Relaxed structures from a DFT study of these cases:
- an O vacancy near the interface of amorphous Al2O3 on amorphous In3GaZn2O8
- an O vacancy with 2 N in place of 2 O beside it near the interface of amorphous Al2O3 on amorphous In3GaZn2O8

They can include metastable forms and reference structures, such as a clean host or a free molecule. Learned potentials proposed many of the starting structures, and made any amorphous part.

A periodic cell (Al52Ga10In30N2O155Zn20, charge +1, net moment 1 μB), relaxed in r2SCAN:
269
Lattice="11 0 0 0 11 0 0 0 26.1985" pbc="T T T"
O 0.34 10.083 0.209
O 7.533 9.468 0.258
In 8.247 3.506 0.389
In 2.542 3.755 0.629
O 5.552 7.147 0.629
Zn 6.923 0.23 0.821
Zn 3.585 0.351 0.773
O 9.229 5.175 1.008
Ga 5.73 5.258 1.051
In 3.475 7.449 1.098
In 9.393 9.123 1.095
O 5.97 3.187 1.164
O 1.327 7.739 1.171
O 3.851 5.214 1.418
In 0.087 6.04 1.417
Zn 0.047 2.449 1.612
O 9.182 2.242 1.72
O 3.275 9.682 1.729
O 3.297 2.053 1.907
Zn 1.34 9.725 1.949
O 1.038 3.996 2.276
O 5.848 0.111 2.448
O 9.43 7.495 2.418
O 0.862 0.806 2.553
O 8.849 10.539 2.575
Zn 8.456 5.725 2.705
In 5.324 2.126 2.81
O 6.524 5.622 2.767
O 3.963 7.266 3.159
Ga 2.339 1.552 3.449
Zn 4.124 5.193 3.41
Ga 10.328 0.12 3.496
Zn 8.878 2.751 3.534
In 4.312 9.479 3.537
O 0.567 6.526 3.626
O 0.229 9.452 3.612
O 7.167 1.987 3.935
O 9.445 4.525 4.026
Ga 10.185 7.746 4.119
In 7.276 10.71 4.145
O 4.704 3.538 4.234
O 6.159 8.938 4.235
O 3.573 0.403 4.254
In 0.648 4.453 4.326
Zn 2.323 7.133 4.255
O 10.051 1.519 4.614
In 6.41 6.893 4.56
O 2.653 5.308 4.827
O 1.78 2.59 4.865
O 8.534 7.139 5.026
O 2.97 8.732 5.178
Zn 1.193 9.484 5.322
In 6.356 2.881 5.639
O 8.85 10.171 5.569
O 6.86 4.991 5.694
O 10.847 8.119 5.898
Zn 4.327 0.521 6.02
O 6.374 0.523 5.984
In 3.201 3.865 6.123
In 8.962 5.034 6.065
O 0.103 4.832 6.342
O 5.177 6.937 6.276
In 9.156 1.045 6.471
Zn 1.21 1.561 6.46
O 4.56 2.375 6.632
O 8.188 2.969 6.772
In 8.868 8.43 6.836
O 1.32 10.642 6.801
Zn 0.394 6.583 7.055
In 3.886 8.284 7.067
Zn 5.879 5.482 7.318
O 10.69 1.759 7.579
O 4.316 10.337 7.599
O 2.148 2.845 7.674
O 9.367 6.471 7.664
O 1.785 7.799 7.836
O 7.145 8.799 7.964
In 6.431 10.816 8.002
O 4.203 4.713 8.086
Ga 0.919 9.508 8.155
O 8.357 0.568 8.398
In 4.008 2.573 8.7
O 10.174 9.227 8.787
O 5.963 1.733 8.944
In 7.821 2.797 8.868
O 6.875 4.853 8.938
In 0.42 3.025 8.985
O 4.343 8.058 9.18
Zn 8.691 5.636 9.282
O 9.553 3.893 9.654
Zn 2.316 7.561 9.76
In 6.526 8.16 9.833
O 1.771 9.738 9.789
In 3.889 10.143 9.78
O 3.252 1.136 10.046
In 4.881 5.217 10.033
In 9.323 0.106 10.161
O 1.879 3.637 10.348
Ga 10.179 8.101 10.324
O 5.999 10.176 10.267
O 8.504 7.283 10.387
O 10.84 1.467 10.467
O 0.556 6.929 10.529
Zn 1.462 0.476 10.695
O 4.693 3.28 10.743
O 8.019 1.732 10.863
Zn 6.05 1.778 10.966
O 3.227 6.319 10.986
O 6 6.564 11.159
O 9.93 9.542 11.548
Ga 3.074 2.663 11.559
In 1.498 5.267 11.6
In 9.445 2.983 11.795
O 3.618 9.453 11.913
Zn 7.862 6.474 12.124
In 4.446 7.454 12.33
Zn 5.454 10.322 12.338
O 2.109 1.276 12.371
N 8.129 4.61 12.509
O 5.243 1.188 12.63
O 10.926 4.328 12.551
O 2.99 4.109 12.755
O 6.14 8.62 12.772
O 10.047 1.503 13.304
Ga 9.937 8.945 13.334
O 8.633 7.632 13.518
In 2.437 9.432 13.632
Ga 0.842 1.384 13.664
O 0.613 8.221 13.73
O 3.323 7.499 14.022
Ga 6.064 1.497 14.237
Al 7.912 4.226 14.319
Al 0.099 4.257 14.284
N 7.548 2.498 14.506
Zn 3.243 4.55 14.487
In 7.098 8.665 14.591
O 1.252 10.855 14.58
O 1.287 5.455 14.733
O 0.956 2.823 14.792
O 9.376 9.948 14.83
O 6.37 10.644 14.77
O 9.539 4.678 15
Al 0.815 7.117 15.11
In 9.037 1.167 15.216
O 7.22 5.598 15.319
O 3.112 9.425 15.69
O 3.997 5.769 15.842
O 10.223 7.288 15.9
Al 3.653 7.671 15.884
O 5.607 7.681 15.91
O 5.156 1.563 15.979
Al 8.889 6.099 16.003
O 2.917 3.569 16.321
Al 9.742 8.996 16.331
Al 1.829 10.502 16.285
Al 5.714 5.84 16.362
O 1.945 7.094 16.441
Al 6.122 0.123 16.471
Al 1.166 2.626 16.6
O 8.063 8.348 16.594
O 10.326 2.091 16.71
Al 2.161 5.265 16.676
O 7.845 0.344 16.892
O 2.03 1.127 16.888
Al 4.453 2.876 16.973
O 0.275 9.726 16.953
O 0.541 4.312 17.12
O 5.677 4.173 17.175
O 5.476 9.813 17.416
Al 9.733 3.591 17.478
O 8.824 5.159 17.507
Al 6.489 8.237 17.496
O 7.994 2.885 17.893
O 6.571 6.39 17.948
O 3.924 7.743 17.904
Al 7.2 4.457 18.103
O 2.577 10.238 18.215
Al 7.901 1.233 18.412
O 2.481 5.315 18.427
Al 4.076 9.398 18.39
O 4.143 2.054 18.484
Al 2.496 1.117 18.737
Al 0.812 9.618 18.691
O 1.373 2.573 18.785
Al 2.688 6.972 18.919
Al 1.07 4.386 19.112
O 6.408 0.61 19.159
O 1.308 8.01 19.201
O 6.796 8.543 19.246
O 10.143 3.497 19.256
O 10.121 9.102 19.283
O 9.305 0.892 19.426
O 10.989 5.76 19.481
O 0.779 0.217 19.569
Al 10.852 1.858 19.578
Al 7.172 6.81 19.7
O 7.447 4.772 19.866
Al 10.632 7.449 19.936
Al 5.024 1.565 19.983
Al 9.384 5.058 20.008
O 8.881 6.829 20.054
O 4.501 9.379 20.166
Al 6.343 9.992 20.311
Al 9.447 10.347 20.294
O 3.311 0.885 20.423
O 3.398 6.792 20.534
O 1.817 4.306 20.892
O 5.891 6.412 20.883
O 5.875 2.853 20.968
O 7.933 10.219 21.087
O 0.42 1.911 21.297
Al 6.083 4.659 21.325
Al 4.782 7.777 21.303
O 5.534 0.383 21.401
Al 0.928 0.197 21.491
Al 3.759 10.49 21.511
Al 2.908 5.511 21.628
O 2.045 9.829 21.566
O 9.773 4.665 21.687
O 0.1 7.444 21.653
O 10.385 10.409 21.76
O 6.13 8.8 21.977
Al 1.358 3.105 22.102
O 4.325 4.59 22.204
Al 6.452 1.695 22.301
Al 1.663 8.16 22.402
Al 0.079 5.77 22.565
O 3.591 8.275 22.593
O 8.127 2.25 22.681
Al 7.522 9.566 22.677
O 7.141 4.839 22.832
O 1.861 6.312 22.797
O 2.748 2.417 23.006
Al 8.741 4.009 22.961
O 0.626 4.058 23.336
O 3.948 10.913 23.32
O 0.989 0.426 23.451
Al 4.114 3.419 23.521
O 8.944 8.892 23.494
Al 10.416 9.991 23.456
O 7.005 0.074 23.598
O 5.557 2.397 23.695
Al 2.623 0.875 23.898
O 9.876 5.902 23.873
O 0.712 8.805 23.879
O 4.967 6.418 24.095
Al 6.519 5.749 24.244
Al 4.104 7.889 24.218
Al 8.465 1.437 24.26
Al 5.378 10.784 24.371
Al 9.223 7.38 24.459
O 9.795 0.312 24.582
O 9.287 3.356 24.587
O 5.35 9.078 24.826
O 7.521 7.099 24.855
Al 0.005 3.909 24.955
O 3.98 3.396 25.302
Al 0.492 0.635 25.368
O 2.781 8.04 25.354
O 2.312 0.666 25.577
Al 5.653 2.586 25.604
O 6.561 4.586 25.58
Al 0.989 8.416 25.64
O 7.423 1.77 25.669
O 5.155 0.758 25.841
O 10.228 7.789 25.843
Al 6.517 8.198 25.837
O 0.404 2.368 25.851
O 0.994 4.976 25.97

A periodic cell (Al52Ga10In30N2O155Zn20, charge +1, net moment 1 μB), relaxed in r2SCAN:
269
Lattice="11 0 0 0 11 0 0 0 26.1985" pbc="T T T"
O 0.975 4.934 0.011
O 7.554 9.456 0.24
O 0.38 10.14 0.196
In 8.298 3.507 0.323
O 5.585 7.081 0.615
In 2.561 3.649 0.66
Zn 6.923 0.207 0.848
Zn 3.63 0.307 0.769
O 9.194 5.191 1.037
Ga 5.72 5.186 1.062
In 3.513 7.423 1.125
In 9.421 9.238 1.093
O 5.971 3.15 1.165
O 1.373 7.819 1.196
In 10.941 6.279 1.308
O 3.834 5.168 1.422
Zn 0.034 2.364 1.578
O 9.177 2.274 1.713
O 3.304 9.64 1.714
O 3.341 1.962 1.864
Zn 1.368 9.815 1.971
O 5.812 0.086 2.446
O 9.344 7.548 2.359
O 0.832 0.735 2.59
O 1.311 3.458 2.569
O 8.786 10.618 2.551
Zn 8.4 5.718 2.728
In 5.279 2.101 2.809
O 6.48 5.562 2.776
O 3.966 7.206 3.194
Ga 2.212 1.765 3.43
Zn 4.016 5.114 3.418
Ga 10.274 0.121 3.52
Zn 8.808 2.743 3.519
O 0.471 6.446 3.511
O 0.118 9.415 3.553
In 4.237 9.538 3.569
O 7.112 1.986 3.943
O 9.387 4.505 4.03
Zn 2.231 7.079 4.145
Ga 10.107 7.708 4.06
In 7.194 10.71 4.13
O 3.436 0.454 4.226
O 4.579 3.463 4.252
In 0.552 4.402 4.346
O 6.068 8.937 4.264
In 6.245 6.862 4.512
O 10.027 1.545 4.628
O 2.532 5.277 4.819
O 8.42 7.101 4.926
O 1.686 2.533 5.091
O 2.814 8.692 5.098
Zn 1.063 9.486 5.255
O 8.787 10.206 5.51
In 6.253 2.846 5.651
O 6.74 4.952 5.678
O 10.749 8.085 5.823
O 6.193 0.515 5.915
Zn 4.153 0.521 6.003
In 8.836 5.023 6.058
In 3.061 3.843 6.168
O 5.061 6.903 6.258
O 10.986 4.815 6.365
In 9.151 1.073 6.462
Zn 1.157 1.533 6.696
O 4.443 2.358 6.698
O 8.153 2.947 6.731
In 8.721 8.425 6.697
O 1.221 10.61 6.754
In 3.678 8.213 6.968
Zn 0.239 6.584 7.068
Zn 5.807 5.484 7.344
O 4.202 10.232 7.546
O 9.242 6.543 7.599
O 6.988 8.711 7.83
O 10.608 1.505 7.933
O 2.034 2.86 7.91
O 3.997 4.773 7.898
O 1.573 7.783 7.921
In 6.317 10.724 7.876
Ga 0.784 9.506 8.112
O 8.195 0.522 8.247
O 9.995 9.314 8.688
In 4.033 2.551 8.762
O 6.892 4.829 8.802
In 7.763 2.862 8.851
O 5.955 1.681 8.966
O 4.094 7.858 9.03
In 0.341 3.153 9.13
Zn 8.615 5.699 9.223
O 9.506 4 9.512
In 6.203 7.896 9.582
In 9.636 0.288 9.707
In 3.687 5.674 9.693
In 3.748 9.969 9.741
O 1.574 9.845 9.785
O 3.382 0.977 9.948
Zn 1.648 7.915 10.074
O 5.881 9.961 10.191
Ga 9.639 8.327 10.29
O 10.903 7.033 10.441
O 8.1 7.308 10.366
O 4.44 3.656 10.514
O 1.748 4.137 10.547
O 8.127 1.632 10.703
O 10.957 1.587 10.654
Zn 1.712 0.908 10.765
Zn 6.218 1.034 10.756
O 5.371 6.356 10.83
O 2.51 6.626 11.163
O 9.72 9.778 11.433
Zn 5.778 4.497 11.663
In 0.642 5.549 11.66
Ga 3.088 3.498 11.832
O 3.625 9.333 11.869
In 9.316 2.307 12.22
Zn 7.595 6.802 12.241
Zn 5.49 9.834 12.282
O 2.336 1.932 12.394
O 5.61 0.771 12.52
O 10.418 4.016 12.537
N 7.342 4.92 12.649
In 4.166 6.855 12.569
O 4.073 4.702 12.83
O 6.004 8.042 12.89
Ga 9.997 9.274 13.248
O 8.713 7.912 13.375
O 10.415 1.038 13.455
O 0.667 8.549 13.625
In 2.61 9.482 13.643
Ga 1.168 1.549 13.74
O 0.896 5.727 13.752
Ga 6.359 1.325 14.086
N 7.925 2.396 14.12
O 3.076 7.49 14.149
Al 10.985 4.314 14.189
Al 7.913 4.267 14.316
O 1.758 0.075 14.589
In 7.152 8.539 14.62
O 0.986 3.026 14.797
Al 1.014 7.154 14.765
O 6.52 10.524 14.773
O 9.473 9.977 14.923
O 9.515 4.679 15.048
In 9.283 1.099 15.343
O 7.291 5.618 15.374
O 10.386 7.261 15.676
O 5.432 1.598 15.825
O 3.227 9.372 15.773
O 4.125 5.832 16.046
Al 3.642 7.601 15.977
O 5.729 7.704 15.979
Al 8.989 6.185 16.06
O 1.915 6.82 16.249
Al 9.953 8.894 16.256
Al 2.007 10.527 16.324
Al 6.24 0.102 16.44
O 3.027 3.493 16.44
Al 5.806 5.843 16.423
Al 1.32 2.713 16.609
O 8.275 8.155 16.611
Al 2.56 5.194 16.714
O 10.467 2.123 16.754
O 7.937 0.384 16.893
O 2.066 1.153 16.932
Al 4.613 2.848 16.881
O 0.428 9.711 16.921
O 0.655 4.34 17.148
O 5.831 4.138 17.177
O 5.614 9.82 17.444
Al 9.882 3.657 17.49
Al 6.656 8.223 17.516
O 8.947 5.214 17.552
O 8.134 2.911 17.866
O 3.889 7.773 17.913
O 6.659 6.382 18.01
Al 7.331 4.476 18.123
O 2.684 10.276 18.231
Al 8.013 1.267 18.419
O 4.319 1.951 18.378
Al 4.174 9.412 18.377
O 2.606 5.326 18.495
Al 2.611 1.154 18.726
Al 0.901 9.642 18.686
O 1.5 2.604 18.861
Al 2.748 6.98 18.992
Al 1.163 4.417 19.108
O 6.556 0.61 19.194
O 1.382 8.034 19.215
O 10.244 3.523 19.289
O 6.929 8.547 19.259
O 10.206 9.115 19.277
O 9.405 0.915 19.438
O 0.08 5.783 19.527
O 0.863 0.228 19.585
Al 10.962 1.882 19.588
Al 7.275 6.812 19.741
Al 5.138 1.549 19.932
O 7.56 4.767 19.9
Al 10.721 7.472 19.97
Al 9.492 5.069 20.077
O 8.974 6.841 20.14
O 4.607 9.384 20.163
Al 6.451 9.992 20.319
Al 9.536 10.361 20.291
O 3.437 0.913 20.396
O 3.478 6.814 20.585
O 5.951 2.86 20.93
O 1.863 4.348 20.944
O 5.97 6.412 20.893
O 8.034 10.212 21.114
O 0.481 1.921 21.326
Al 6.153 4.662 21.319
Al 4.867 7.785 21.328
O 5.628 0.38 21.41
Al 0.999 0.207 21.493
Al 3.852 10.517 21.498
O 2.143 9.861 21.578
Al 2.996 5.515 21.662
O 0.225 7.447 21.681
O 9.846 4.677 21.786
O 10.474 10.388 21.759
O 6.226 8.782 21.977
Al 1.425 3.116 22.129
O 4.406 4.566 22.2
Al 6.474 1.732 22.265
Al 1.773 8.178 22.427
Al 0.226 5.779 22.621
O 3.684 8.303 22.617
O 8.168 2.157 22.715
Al 7.624 9.507 22.677
O 7.211 4.788 22.828
Al 8.769 3.883 22.943
O 1.997 6.34 22.852
O 2.825 2.384 22.977
O 4.024 10.908 23.32
O 0.781 4.081 23.403
O 1.041 0.431 23.46
Al 4.165 3.402 23.521
O 9.049 8.854 23.498
Al 10.509 9.981 23.453
O 5.613 2.382 23.686
O 7.08 10.965 23.659
Al 2.69 0.862 23.895
O 0.811 8.826 23.902
O 10.198 5.975 24.041
O 5.053 6.393 24.057
Al 8.379 1.206 24.249
Al 6.592 5.703 24.243
Al 4.159 7.837 24.233
Al 5.426 10.715 24.387
Al 9.326 7.375 24.497
O 9.835 0.28 24.57
O 9.332 3.508 24.595
O 5.396 9.02 24.846
O 7.615 7.049 24.857
Al 0.024 4.045 24.978
Al 0.535 0.681 25.336
O 4.006 3.367 25.295
O 2.839 8.001 25.372
O 2.358 0.686 25.572
Al 5.683 2.561 25.606
O 6.572 4.535 25.571
O 7.464 1.74 25.665
Al 1.077 8.485 25.664
O 5.202 0.722 25.829
O 0.426 2.407 25.832
Al 6.574 8.139 25.846
O 10.284 7.847 25.905

A periodic cell (Al52Ga10In30N2O155Zn20, charge +1, net moment 1 μB), relaxed in r2SCAN:
269
Lattice="11 0 0 0 11 0 0 0 26.1985" pbc="T T T"
O 7.538 9.475 0.248
O 0.331 10.068 0.208
In 8.23 3.515 0.407
In 2.548 3.742 0.638
O 5.538 7.156 0.618
Zn 6.941 0.239 0.814
Zn 3.602 0.335 0.772
O 9.225 5.176 1.008
Ga 5.725 5.268 1.044
In 3.463 7.446 1.098
In 9.394 9.111 1.08
O 5.976 3.191 1.155
O 1.315 7.731 1.164
O 3.849 5.212 1.413
In 0.085 6.03 1.422
Zn 0.043 2.43 1.625
O 9.179 2.235 1.713
O 3.272 9.668 1.727
O 3.295 2.039 1.904
Zn 1.338 9.718 1.948
O 1.038 3.978 2.277
O 5.844 0.108 2.429
O 9.431 7.491 2.407
O 0.859 0.79 2.552
O 8.845 10.53 2.562
Zn 8.453 5.726 2.708
In 5.326 2.121 2.794
O 6.521 5.624 2.754
O 3.949 7.254 3.158
Zn 4.116 5.182 3.409
Ga 10.32 0.103 3.494
Ga 2.334 1.541 3.45
Zn 8.871 2.739 3.531
In 4.297 9.46 3.543
O 0.558 6.511 3.619
O 0.226 9.439 3.609
O 7.163 1.975 3.926
O 9.438 4.513 4.017
Ga 10.181 7.737 4.112
In 7.265 10.698 4.129
O 4.699 3.525 4.216
O 6.152 8.923 4.216
O 3.55 0.376 4.251
In 0.64 4.436 4.322
Zn 2.31 7.118 4.256
O 10.053 1.511 4.603
In 6.402 6.881 4.555
O 2.644 5.293 4.821
O 1.773 2.576 4.868
O 8.527 7.126 5.009
O 2.952 8.714 5.182
Zn 1.181 9.479 5.325
O 8.844 10.161 5.55
In 6.335 2.869 5.624
O 6.849 4.98 5.681
O 10.838 8.105 5.892
Zn 4.305 0.506 6.013
O 6.345 0.501 5.96
In 3.177 3.866 6.139
In 8.951 5.013 6.058
O 0.093 4.819 6.331
O 5.157 6.918 6.261
In 9.159 1.036 6.455
Zn 1.194 1.559 6.473
O 4.537 2.363 6.614
O 8.168 2.95 6.746
In 8.86 8.415 6.821
O 1.283 10.634 6.808
Zn 0.375 6.565 7.053
In 3.866 8.254 7.068
Zn 5.867 5.469 7.309
O 10.667 1.782 7.577
O 4.297 10.311 7.587
O 2.131 2.835 7.686
O 9.351 6.451 7.655
O 1.765 7.772 7.841
O 7.129 8.772 7.935
In 6.416 10.787 7.973
O 4.183 4.702 8.069
Ga 0.906 9.483 8.156
O 8.342 0.54 8.361
In 3.999 2.55 8.684
In 7.801 2.773 8.839
O 10.158 9.199 8.78
O 5.952 1.702 8.914
O 6.849 4.834 8.922
In 0.409 3.015 9.019
O 4.328 8.027 9.172
Zn 8.67 5.606 9.273
O 9.511 3.856 9.634
Zn 2.275 7.526 9.772
In 6.512 8.127 9.804
O 1.758 9.706 9.79
In 3.876 10.116 9.767
O 3.24 1.111 10.027
In 4.842 5.204 10.026
In 9.317 0.068 10.113
O 5.991 10.146 10.24
Ga 10.159 8.071 10.325
O 1.874 3.655 10.361
O 8.483 7.258 10.37
O 10.827 1.425 10.453
O 0.529 6.902 10.565
Zn 1.454 0.451 10.689
O 4.688 3.252 10.704
O 7.993 1.669 10.836
Zn 6.028 1.746 10.936
O 3.201 6.309 11
O 5.98 6.545 11.142
Ga 3.065 2.656 11.535
O 9.895 9.529 11.522
In 1.488 5.259 11.699
In 9.372 2.92 11.785
O 3.627 9.454 11.905
Zn 7.845 6.465 12.115
In 4.438 7.45 12.313
Zn 5.477 10.3 12.301
O 2.109 1.266 12.354
O 10.879 4.18 12.46
N 8.093 4.596 12.493
O 5.263 1.158 12.62
O 3.064 4.084 12.737
O 6.149 8.598 12.757
O 10.052 1.474 13.32
Ga 9.931 8.965 13.31
O 8.644 7.628 13.502
In 2.461 9.474 13.634
Ga 0.851 1.411 13.65
O 0.628 8.315 13.702
O 3.346 7.526 14.02
Ga 6.084 1.475 14.222
Al 0.063 4.262 14.188
Al 7.908 4.222 14.308
O 1.228 5.557 14.255
N 7.56 2.488 14.497
Zn 3.169 4.575 14.472
In 7.102 8.649 14.574
O 1.298 10.91 14.595
O 0.995 2.885 14.749
O 9.377 9.947 14.824
O 6.392 10.627 14.776
O 9.542 4.686 14.975
Al 0.829 7.096 14.985
In 9.05 1.16 15.215
O 7.225 5.602 15.302
O 3.087 9.403 15.714
O 4.01 5.755 15.849
O 10.261 7.285 15.833
Al 3.644 7.655 15.87
O 5.612 7.675 15.913
O 5.177 1.545 15.974
Al 8.896 6.134 15.972
O 2.951 3.57 16.321
Al 5.732 5.837 16.35
O 1.933 6.964 16.334
Al 9.779 8.977 16.296
Al 1.836 10.524 16.294
Al 6.146 0.113 16.475
Al 1.188 2.656 16.552
O 8.101 8.289 16.574
O 10.359 2.132 16.673
Al 2.288 5.242 16.787
O 7.87 0.34 16.895
O 2.031 1.155 16.896
Al 4.493 2.862 16.961
O 0.284 9.734 16.951
O 0.615 4.354 17.067
O 5.703 4.169 17.162
Al 9.76 3.622 17.444
O 5.492 9.797 17.409
O 8.845 5.183 17.478
Al 6.521 8.228 17.484
O 8.025 2.901 17.871
O 6.576 6.388 17.945
O 3.873 7.74 17.891
Al 7.226 4.47 18.088
O 2.587 10.262 18.214
Al 7.916 1.252 18.403
Al 4.077 9.396 18.37
O 4.161 2.069 18.481
O 2.526 5.319 18.515
Al 2.51 1.144 18.738
Al 0.819 9.639 18.69
O 1.397 2.603 18.81
Al 2.697 6.99 18.982
O 6.418 0.624 19.136
Al 1.078 4.396 19.15
O 10.175 3.525 19.222
O 1.314 8.026 19.193
O 6.814 8.543 19.233
O 10.132 9.119 19.285
O 9.318 0.919 19.421
O 0.001 5.783 19.462
O 0.785 0.237 19.565
Al 10.867 1.879 19.573
Al 7.18 6.812 19.699
O 7.468 4.782 19.853
Al 10.636 7.467 19.933
Al 5.041 1.575 19.982
Al 9.397 5.072 19.994
O 8.89 6.84 20.055
O 4.509 9.379 20.151
Al 6.349 9.999 20.292
Al 9.456 10.371 20.286
O 3.322 0.902 20.42
O 3.397 6.813 20.585
O 1.798 4.338 20.933
O 5.893 6.414 20.873
O 5.896 2.86 20.968
O 7.939 10.234 21.069
O 0.419 1.926 21.299
Al 6.097 4.661 21.326
Al 4.797 7.787 21.324
O 5.549 0.39 21.382
Al 0.933 0.211 21.488
Al 3.767 10.5 21.499
O 0.119 7.448 21.645
O 2.049 9.841 21.553
O 9.806 4.657 21.66
Al 2.912 5.522 21.672
O 10.387 10.424 21.756
O 6.144 8.806 21.968
Al 1.344 3.114 22.123
O 4.331 4.588 22.21
Al 6.482 1.697 22.307
Al 1.671 8.177 22.406
Al 0.083 5.777 22.557
O 3.596 8.309 22.6
O 8.144 2.297 22.694
Al 7.527 9.591 22.663
O 7.149 4.867 22.829
O 1.86 6.329 22.834
O 2.739 2.426 23.017
Al 8.779 4.092 22.988
O 3.959 10.932 23.304
O 0.994 0.435 23.444
O 0.613 4.069 23.358
Al 4.118 3.413 23.521
O 8.943 8.908 23.483
Al 10.414 10.006 23.45
O 7.001 0.094 23.572
O 5.561 2.399 23.69
O 9.791 5.893 23.802
Al 2.628 0.874 23.895
O 0.712 8.821 23.873
O 4.96 6.439 24.069
Al 6.508 5.766 24.238
Al 4.101 7.909 24.223
Al 8.512 1.504 24.268
Al 9.202 7.386 24.436
Al 5.385 10.801 24.359
O 9.805 0.328 24.581
O 9.306 3.358 24.61
O 7.507 7.116 24.85
O 5.345 9.098 24.826
Al 0.029 3.867 24.983
O 3.981 3.392 25.302
Al 0.505 0.614 25.372
O 2.774 8.042 25.353
O 2.323 0.626 25.571
Al 5.657 2.586 25.596
O 6.554 4.602 25.573
Al 0.982 8.408 25.632
O 7.431 1.781 25.661
O 5.162 0.765 25.836
O 10.226 7.771 25.812
Al 6.508 8.214 25.837
O 0.434 2.342 25.866
O 0.993 4.965 25.978
